Relaxed structures from a DFT study of W on Se's site in free-standing monolayer WSe2 (2H) under 2% biaxial tension

They can include metastable forms and reference structures, such as a clean host or a free molecule. Learned potentials proposed many of the starting structures, and made any amorphous part.

A slab (Se71W37, charge -1, net moment 1 μB), relaxed in HSE06:
108
Lattice="20.1177 0 0 -10.0589 17.4225 0 0 0 19" pbc="T T F"
Se 1.706 5.059 7.736
Se 8.209 16.32 7.737
Se 3.406 1.922 7.914
Se 8.42 4.83 7.939
Se 5.063 4.86 7.903
Se 6.731 7.747 7.904
Se 10.097 7.721 7.936
Se -0.016 7.802 7.908
Se 3.371 7.833 7.871
Se 8.391 10.623 7.904
Se 11.762 10.619 7.939
Se -1.703 10.67 7.945
Se 1.645 10.688 7.906
Se 5.01 10.659 7.888
Se 6.638 13.491 7.87
Se 10.058 13.51 7.903
Se -0.043 13.576 7.944
Se 3.302 13.558 7.906
Se -8.342 16.413 7.912
Se 4.972 16.44 7.908
Se 1.644 16.466 7.945
Se 0.103 1.876 7.982
Se 10.074 1.939 7.964
Se 13.445 1.934 7.957
Se 16.84 1.915 7.954
Se 6.707 1.952 7.964
Se -1.62 4.785 7.954
Se 11.781 4.822 7.962
Se 15.149 4.804 7.978
Se -3.335 7.716 7.957
Se 13.45 7.712 7.962
Se -5.024 10.632 7.964
Se -6.718 13.54 7.964
Se -3.386 13.569 7.972
Se -5.053 16.468 7.978
Se -1.709 16.474 7.972
W 1.822 3.207 9.42
W 9.874 17.143 9.419
W 0.068 5.857 9.522
W 3.381 5.907 9.495
W 5.042 8.741 9.53
W 1.683 8.757 9.534
W 3.334 11.626 9.542
W 6.686 11.589 9.529
W 10.058 11.586 9.55
W 8.31 14.444 9.495
W 4.994 14.491 9.534
W 6.698 17.34 9.522
W 3.344 0.003 9.626
W 6.676 0.018 9.614
W 10.045 0.007 9.601
W -1.555 2.833 9.607
W 5.018 2.947 9.566
W 8.395 2.912 9.595
W 11.765 2.892 9.601
W 15.148 2.856 9.596
W -3.281 5.78 9.596
W 6.73 5.822 9.55
W 10.089 5.797 9.584
W 13.457 5.781 9.604
W -5.004 8.691 9.601
W -1.676 8.732 9.578
W 8.4 8.701 9.55
W 11.76 8.69 9.584
W -3.366 11.624 9.6
W -0.018 11.636 9.573
W 13.411 11.599 9.595
W -5.059 14.535 9.614
W -1.703 14.534 9.603
W 1.649 14.524 9.573
W 11.692 14.505 9.566
W 3.336 17.412 9.578
W 0.645 1.564 10.787
Se 16.882 1.846 11.209
Se 10.07 1.942 11.237
Se 13.453 1.912 11.232
Se 3.294 1.997 11.24
Se 6.683 1.978 11.227
Se -1.54 4.783 11.208
Se 11.766 4.829 11.234
Se 15.159 4.799 11.23
Se 5.024 4.907 11.171
Se 8.391 4.856 11.214
Se 1.736 4.969 11.176
Se -3.312 7.72 11.232
Se 10.068 7.738 11.21
Se 13.436 7.722 11.234
Se 0.026 7.771 11.182
Se 3.37 7.8 11.168
Se 6.711 7.759 11.18
Se -5.029 10.634 11.237
Se 8.371 10.634 11.18
Se 11.725 10.631 11.214
Se -1.676 10.659 11.224
Se 1.673 10.666 11.192
Se 5.019 10.654 11.177
Se -6.753 13.548 11.226
Se 3.336 13.545 11.192
Se 6.666 13.508 11.168
Se 9.998 13.521 11.171
Se -3.377 13.559 11.243
Se -0.015 13.56 11.223
Se 8.302 16.339 11.174
Se 1.666 16.449 11.224
Se 5.019 16.419 11.182
Se -8.464 16.472 11.241
Se -1.696 16.471 11.243
Se -5.051 16.466 11.264

A slab (Se71W37, charge +2), relaxed in rev-vdW-DF2:
108
Lattice="20.2228 0 0 -10.1114 17.5135 0 0 0 19" pbc="T T F"
Se 0 1.946 7.734
Se 3.412 1.91 7.886
Se 6.757 1.946 7.933
Se 10.112 1.948 7.94
Se 13.466 1.946 7.933
Se 16.812 1.91 7.887
Se -1.674 4.918 7.886
Se 1.675 4.919 7.886
Se 5.059 4.867 7.924
Se 8.43 4.867 7.937
Se 11.794 4.867 7.937
Se 15.164 4.867 7.925
Se -3.378 7.798 7.933
Se 0 7.837 7.918
Se 3.378 7.798 7.933
Se 6.745 7.786 7.937
Se 10.112 7.784 7.938
Se 13.479 7.786 7.937
Se -5.057 10.702 7.94
Se -1.688 10.714 7.941
Se 1.688 10.714 7.941
Se 5.058 10.702 7.94
Se 8.427 10.699 7.937
Se 11.797 10.699 7.937
Se -6.732 13.608 7.933
Se -3.362 13.614 7.941
Se 0 13.622 7.944
Se 3.362 13.614 7.941
Se 6.733 13.608 7.933
Se 10.112 13.618 7.924
Se -8.374 16.523 7.886
Se -5.01 16.514 7.918
Se -1.674 16.537 7.941
Se 1.675 16.537 7.941
Se 5.011 16.514 7.919
Se 8.375 16.523 7.886
W 0 0.046 9.502
W -1.645 2.896 9.502
W 1.646 2.896 9.501
W 6.749 -0.001 9.594
W 10.112 0.005 9.604
W 13.474 -0.001 9.594
W 5.051 2.915 9.573
W 8.429 2.923 9.599
W 11.795 2.923 9.599
W 15.172 2.915 9.574
W -3.364 5.836 9.574
W 3.365 5.836 9.573
W 6.739 5.837 9.592
W 10.112 5.841 9.599
W 13.484 5.837 9.593
W 0 5.875 9.55
W -1.688 8.764 9.594
W 1.689 8.764 9.594
W 5.06 8.757 9.599
W 8.429 8.755 9.599
W 11.794 8.755 9.599
W 15.163 8.757 9.599
W -3.374 11.673 9.604
W 0 11.678 9.604
W 3.375 11.674 9.604
W 6.743 11.672 9.599
W 10.112 11.678 9.593
W 13.48 11.672 9.599
W -8.425 14.601 9.574
W -5.051 14.588 9.594
W -1.683 14.594 9.604
W 1.684 14.594 9.604
W 5.051 14.588 9.594
W 8.425 14.601 9.574
W -6.709 17.495 9.55
W 6.71 17.495 9.551
W 0.002 1.946 11.121
Se 3.337 1.927 11.205
Se 6.732 1.95 11.248
Se 13.491 1.95 11.249
Se 16.887 1.926 11.206
Se -1.651 4.846 11.206
Se 1.652 4.846 11.205
Se 5.046 4.859 11.24
Se 15.177 4.859 11.24
Se -3.369 7.775 11.249
Se 0 7.793 11.245
Se 3.37 7.775 11.248
Se -6.748 13.628 11.249
Se 6.749 13.628 11.248
Se 10.112 13.633 11.24
Se -5.047 16.536 11.245
Se 5.048 16.536 11.245
Se -8.425 16.58 11.206
Se 8.426 16.579 11.206
Se 10.112 1.952 11.262
Se 8.424 4.868 11.257
Se 11.8 4.868 11.257
Se 6.743 7.78 11.257
Se 10.112 7.784 11.261
Se 13.481 7.78 11.258
Se -5.06 10.7 11.262
Se -1.687 10.703 11.262
Se 1.688 10.703 11.262
Se 5.061 10.7 11.262
Se 8.431 10.703 11.257
Se 11.793 10.704 11.257
Se -3.371 13.62 11.262
Se 0 13.622 11.266
Se 3.372 13.619 11.262
Se -1.684 16.543 11.262
Se 1.684 16.543 11.262

A slab (Se71W37, charge +1, net moment 1 μB), relaxed in rev-vdW-DF2:
108
Lattice="20.2228 0 0 -10.1114 17.5135 0 0 0 19" pbc="T T F"
Se 0 1.946 7.785
Se 3.415 1.913 7.829
Se 16.809 1.913 7.83
Se -1.678 4.919 7.83
Se 1.679 4.92 7.829
Se -8.375 16.519 7.829
Se 8.375 16.519 7.829
Se 6.756 1.944 7.881
Se 10.112 1.944 7.89
Se 13.468 1.945 7.881
Se 5.06 4.868 7.873
Se 8.43 4.865 7.881
Se 11.794 4.865 7.882
Se 15.163 4.867 7.874
Se -3.376 7.798 7.881
Se 0 7.817 7.885
Se 3.377 7.798 7.88
Se 6.743 7.787 7.881
Se 10.112 7.784 7.882
Se 13.481 7.787 7.882
Se -5.054 10.704 7.89
Se -1.686 10.711 7.894
Se 1.686 10.711 7.894
Se 5.054 10.704 7.89
Se 8.425 10.7 7.882
Se 11.799 10.7 7.882
Se -6.732 13.61 7.881
Se -3.364 13.618 7.894
Se 0 13.622 7.899
Se 3.364 13.618 7.894
Se 6.732 13.61 7.881
Se 10.112 13.617 7.874
Se -5.027 16.524 7.885
Se -1.678 16.537 7.894
Se 1.679 16.537 7.894
Se 5.027 16.524 7.885
W 6.749 0.003 9.548
W 13.474 0.003 9.548
W 1.723 2.941 9.468
W 5.06 2.915 9.525
W 8.428 2.922 9.545
W 11.795 2.922 9.545
W 15.164 2.915 9.526
W 18.501 2.941 9.469
W -3.369 5.843 9.526
W 3.369 5.843 9.525
W 6.744 5.839 9.537
W 10.112 5.839 9.542
W 13.48 5.839 9.537
W 0 5.85 9.515
W -1.691 8.762 9.548
W 1.692 8.762 9.547
W 5.059 8.757 9.545
W 8.428 8.756 9.541
W 11.796 8.756 9.542
W 15.164 8.757 9.546
W 6.743 11.673 9.545
W 10.112 11.673 9.537
W 13.48 11.673 9.546
W -8.421 14.594 9.526
W -5.054 14.587 9.548
W 5.055 14.586 9.548
W 8.421 14.593 9.526
W -6.73 17.508 9.515
W 6.73 17.508 9.516
W 10.112 17.469 9.467
W 10.112 0.002 9.554
W -3.372 11.675 9.554
W 0 11.676 9.557
W 3.372 11.675 9.554
W -1.685 14.595 9.557
W 1.686 14.595 9.557
W 0.002 1.944 11.003
Se 3.357 1.939 11.179
Se 16.867 1.939 11.18
Se 6.737 1.953 11.201
Se 10.112 1.952 11.208
Se 13.487 1.953 11.201
Se -1.672 4.857 11.179
Se 1.673 4.857 11.178
Se 5.055 4.864 11.185
Se 8.426 4.869 11.201
Se 11.798 4.869 11.201
Se 15.169 4.864 11.186
Se -3.374 7.777 11.201
Se 0 7.783 11.195
Se 3.375 7.777 11.2
Se 6.744 7.781 11.201
Se 10.112 7.784 11.201
Se 13.479 7.781 11.201
Se -5.06 10.7 11.208
Se -1.687 10.701 11.213
Se 1.688 10.701 11.213
Se 5.061 10.7 11.207
Se 8.43 10.701 11.201
Se 11.793 10.701 11.201
Se -6.749 13.622 11.201
Se -3.373 13.62 11.213
Se 0 13.622 11.215
Se 3.373 13.62 11.213
Se 6.749 13.622 11.201
Se 10.112 13.624 11.186
Se -5.056 16.541 11.195
Se -1.685 16.544 11.213
Se 1.685 16.544 11.213
Se 5.056 16.541 11.195
Se -8.427 16.556 11.179
Se 8.427 16.556 11.179

A slab (Se71W37), relaxed in rev-vdW-DF2:
108
Lattice="20.2228 0 0 -10.1114 17.5135 0 0 0 19" pbc="T T F"
Se 1.723 5.112 7.711
Se 8.234 16.386 7.714
Se 3.442 1.939 7.884
Se 5.102 4.898 7.896
Se 8.47 4.858 7.941
Se 6.772 7.791 7.905
Se 10.153 7.759 7.939
Se -0.017 7.85 7.91
Se 3.396 7.886 7.867
Se -1.713 10.729 7.946
Se 1.653 10.747 7.907
Se 5.036 10.714 7.89
Se 8.435 10.672 7.905
Se 11.824 10.667 7.941
Se 6.666 13.549 7.866
Se -0.045 13.648 7.944
Se 3.317 13.628 7.907
Se 10.106 13.564 7.896
Se -8.382 16.478 7.881
Se 4.991 16.523 7.911
Se 1.649 16.552 7.946
Se 13.511 1.943 7.958
Se 16.926 1.924 7.963
Se 6.747 1.973 7.96
Se 10.127 1.952 7.965
Se -1.629 4.813 7.963
Se 11.845 4.847 7.965
Se 15.229 4.829 7.984
Se -3.353 7.76 7.958
Se 13.521 7.75 7.965
Se -5.052 10.685 7.965
Se -6.76 13.601 7.959
Se -3.406 13.637 7.968
Se -5.071 16.549 7.961
Se -1.717 16.564 7.969
Se 0.114 1.88 8.083
W 1.881 3.273 9.402
W 9.91 17.166 9.401
W 0.08 5.89 9.539
W 3.409 5.949 9.509
W 8.35 14.506 9.509
W 6.737 17.421 9.54
W 3.364 0 9.615
W 6.706 0.025 9.625
W 10.095 0.009 9.62
W 8.44 2.93 9.616
W 11.827 2.907 9.625
W 15.222 2.864 9.618
W 5.045 2.974 9.579
W -3.295 5.818 9.618
W 10.145 5.827 9.608
W 13.528 5.811 9.628
W 6.772 5.856 9.571
W -5.03 8.736 9.624
W 8.448 8.744 9.574
W 11.823 8.732 9.608
W -1.688 8.781 9.6
W 1.696 8.804 9.554
W 5.073 8.788 9.551
W 6.722 11.646 9.551
W 10.111 11.639 9.571
W -3.386 11.686 9.62
W -0.021 11.699 9.593
W 3.352 11.687 9.563
W 13.479 11.657 9.616
W -5.094 14.611 9.625
W -1.717 14.613 9.619
W 1.655 14.601 9.593
W 5.021 14.562 9.554
W 11.745 14.574 9.579
W 3.349 17.504 9.6
W -1.592 2.864 9.656
W 0.648 1.575 10.673
Se 5.056 4.939 11.207
Se 1.758 4.999 11.21
Se 0.028 7.816 11.219
Se 3.392 7.846 11.209
Se 6.75 7.801 11.223
Se 1.68 10.724 11.233
Se 5.044 10.71 11.22
Se 8.415 10.686 11.223
Se 3.35 13.616 11.233
Se 6.699 13.572 11.21
Se 10.048 13.583 11.206
Se 8.349 16.411 11.208
Se 5.043 16.501 11.22
Se 16.955 1.846 11.257
Se 13.518 1.92 11.277
Se 3.288 2.001 11.251
Se 6.713 1.992 11.261
Se 10.121 1.952 11.278
Se -1.547 4.827 11.256
Se 15.24 4.823 11.27
Se 8.438 4.883 11.258
Se 11.829 4.853 11.278
Se -3.329 7.765 11.276
Se 10.124 7.776 11.255
Se 13.508 7.761 11.278
Se -5.056 10.691 11.278
Se -1.687 10.719 11.265
Se 11.787 10.683 11.257
Se -6.794 13.621 11.261
Se -3.402 13.634 11.278
Se -0.021 13.634 11.262
Se 1.671 16.534 11.265
Se -8.515 16.58 11.253
Se -5.085 16.557 11.289
Se -1.713 16.562 11.278

A slab (Se71W37, charge -1, net moment 1 μB), relaxed in rev-vdW-DF2:
108
Lattice="20.2228 0 0 -10.1114 17.5135 0 0 0 19" pbc="T T F"
Se 1.713 5.082 7.712
Se 8.253 16.409 7.714
Se 0.105 1.886 7.948
Se 3.419 1.931 7.892
Se 10.126 1.949 7.949
Se 13.514 1.943 7.942
Se 16.932 1.923 7.941
Se 6.742 1.963 7.949
Se -1.625 4.807 7.941
Se 11.843 4.847 7.948
Se 5.088 4.886 7.885
Se 8.463 4.857 7.926
Se -3.351 7.757 7.941
Se -0.016 7.843 7.893
Se 6.764 7.789 7.891
Se 10.148 7.762 7.923
Se 13.52 7.752 7.948
Se 3.388 7.871 7.858
Se -5.05 10.688 7.949
Se -1.711 10.727 7.931
Se 1.654 10.744 7.893
Se 5.036 10.715 7.877
Se 8.433 10.68 7.891
Se 11.822 10.674 7.925
Se -6.755 13.611 7.949
Se -0.043 13.647 7.93
Se 3.32 13.628 7.894
Se 6.674 13.563 7.857
Se 10.11 13.582 7.885
Se -8.388 16.503 7.891
Se 4.997 16.525 7.893
Se 1.652 16.551 7.931
Se 15.231 4.828 7.963
Se -3.404 13.64 7.957
Se -5.079 16.554 7.959
Se -1.718 16.561 7.957
W 1.832 3.223 9.415
W 9.926 17.235 9.415
W 0.073 5.886 9.525
W 3.394 5.932 9.498
W 1.691 8.801 9.54
W 5.067 8.785 9.537
W 3.352 11.687 9.549
W 6.722 11.652 9.537
W 8.357 14.527 9.498
W 5.021 14.568 9.54
W 6.736 17.428 9.525
W 3.36 0.004 9.627
W 6.709 0.019 9.617
W 10.097 0.007 9.605
W -1.55 2.84 9.617
W 8.439 2.927 9.599
W 11.827 2.905 9.606
W 15.229 2.866 9.598
W 5.038 2.963 9.567
W -3.294 5.811 9.597
W 10.142 5.827 9.589
W 13.529 5.81 9.609
W 6.763 5.853 9.555
W -5.029 8.737 9.606
W 8.443 8.747 9.557
W 11.821 8.736 9.589
W -1.685 8.778 9.583
W 10.11 11.648 9.554
W -3.384 11.685 9.605
W -0.018 11.697 9.579
W 13.481 11.66 9.598
W -5.088 14.613 9.617
W -1.713 14.611 9.607
W 1.657 14.6 9.579
W 11.751 14.586 9.567
W 3.353 17.503 9.583
W 0.636 1.581 10.791
Se 16.973 1.854 11.229
Se 6.714 1.989 11.247
Se -1.545 4.806 11.229
Se 15.243 4.821 11.25
Se 5.048 4.93 11.194
Se 8.433 4.881 11.238
Se 1.742 4.985 11.2
Se 0.025 7.81 11.205
Se 3.385 7.835 11.192
Se 6.745 7.798 11.205
Se 10.121 7.778 11.235
Se -1.686 10.715 11.248
Se 1.681 10.721 11.218
Se 5.044 10.709 11.204
Se 8.416 10.692 11.205
Se 11.786 10.688 11.237
Se -6.792 13.623 11.247
Se -0.017 13.631 11.248
Se 3.353 13.617 11.218
Se 6.704 13.583 11.192
Se 10.051 13.595 11.194
Se 8.352 16.432 11.199
Se 1.675 16.535 11.248
Se 5.046 16.506 11.205
Se 13.524 1.922 11.255
Se 3.304 2.006 11.261
Se 10.121 1.952 11.26
Se 11.828 4.853 11.257
Se -3.328 7.759 11.255
Se 13.508 7.762 11.257
Se -5.056 10.691 11.26
Se -3.397 13.631 11.265
Se -8.511 16.565 11.262
Se -5.08 16.554 11.288
Se -1.707 16.559 11.265

A slab (Se71W37, charge -2, net moment 2 μB), relaxed in rev-vdW-DF2:
108
Lattice="20.2228 0 0 -10.1114 17.5135 0 0 0 19" pbc="T T F"
Se 1.711 5.095 7.711
Se 8.241 16.404 7.711
Se 3.414 1.928 7.9
Se 13.511 1.941 7.95
Se 5.08 4.878 7.903
Se 8.459 4.857 7.936
Se -3.352 7.761 7.95
Se -0.017 7.846 7.906
Se 6.761 7.789 7.902
Se 10.145 7.764 7.934
Se 3.387 7.877 7.865
Se -1.708 10.727 7.94
Se 1.655 10.745 7.903
Se 5.034 10.716 7.888
Se 8.432 10.683 7.901
Se 11.82 10.678 7.936
Se -0.038 13.644 7.94
Se 3.319 13.628 7.903
Se 6.668 13.561 7.865
Se 10.112 13.593 7.902
Se -8.388 16.51 7.899
Se 1.653 16.548 7.94
Se 4.994 16.525 7.906
Se 0.102 1.887 7.963
Se 10.126 1.947 7.961
Se 16.93 1.924 7.956
Se 6.746 1.956 7.954
Se -1.627 4.809 7.956
Se 11.839 4.848 7.959
Se 15.228 4.83 7.974
Se 13.518 7.755 7.959
Se -5.049 10.689 7.961
Se -6.746 13.611 7.953
Se -3.396 13.635 7.965
Se -5.061 16.543 7.963
Se -1.71 16.556 7.965
W 1.829 3.241 9.416
W 9.906 17.228 9.416
W 0.077 5.886 9.532
W 3.379 5.942 9.504
W 1.694 8.805 9.549
W 5.064 8.787 9.546
W 6.719 11.653 9.546
W 8.341 14.535 9.504
W 5.019 14.563 9.549
W 6.738 17.424 9.532
W 6.72 0.014 9.623
W 10.101 0.001 9.613
W -1.551 2.841 9.639
W 5.042 2.938 9.573
W 8.434 2.925 9.606
W 11.826 2.905 9.615
W 15.218 2.868 9.607
W -3.301 5.819 9.607
W 10.138 5.829 9.598
W 13.527 5.812 9.617
W 6.759 5.853 9.562
W -5.029 8.738 9.615
W 8.44 8.749 9.566
W 11.818 8.738 9.598
W -1.688 8.781 9.592
W -3.377 11.684 9.613
W -0.016 11.696 9.588
W 3.351 11.687 9.559
W 10.108 11.652 9.562
W 13.481 11.665 9.606
W -5.078 14.606 9.623
W -1.705 14.606 9.615
W 1.659 14.599 9.588
W 11.773 14.596 9.573
W -6.729 17.506 9.624
W 3.348 17.504 9.592
W 0.617 1.591 10.78
Se 16.966 1.855 11.237
Se -1.549 4.812 11.236
Se 5.039 4.919 11.19
Se 8.428 4.881 11.243
Se 1.74 4.989 11.211
Se 0.025 7.811 11.21
Se 3.384 7.838 11.202
Se 6.741 7.797 11.212
Se 10.117 7.78 11.242
Se 1.681 10.721 11.227
Se 5.043 10.71 11.212
Se 8.415 10.696 11.212
Se 11.784 10.693 11.243
Se 3.353 13.616 11.227
Se 6.701 13.583 11.202
Se 10.056 13.609 11.19
Se 8.347 16.432 11.211
Se 5.045 16.506 11.21
Se 13.519 1.921 11.265
Se 3.291 1.995 11.254
Se 6.716 1.981 11.256
Se 10.12 1.95 11.265
Se 15.24 4.823 11.257
Se 11.825 4.855 11.264
Se -3.33 7.764 11.265
Se 13.505 7.764 11.264
Se -5.055 10.693 11.265
Se -1.683 10.715 11.258
Se -6.784 13.625 11.256
Se -3.39 13.628 11.272
Se -0.012 13.629 11.256
Se -5.065 16.546 11.289
Se 1.676 16.533 11.258
Se -8.509 16.583 11.254
Se -1.701 16.554 11.273
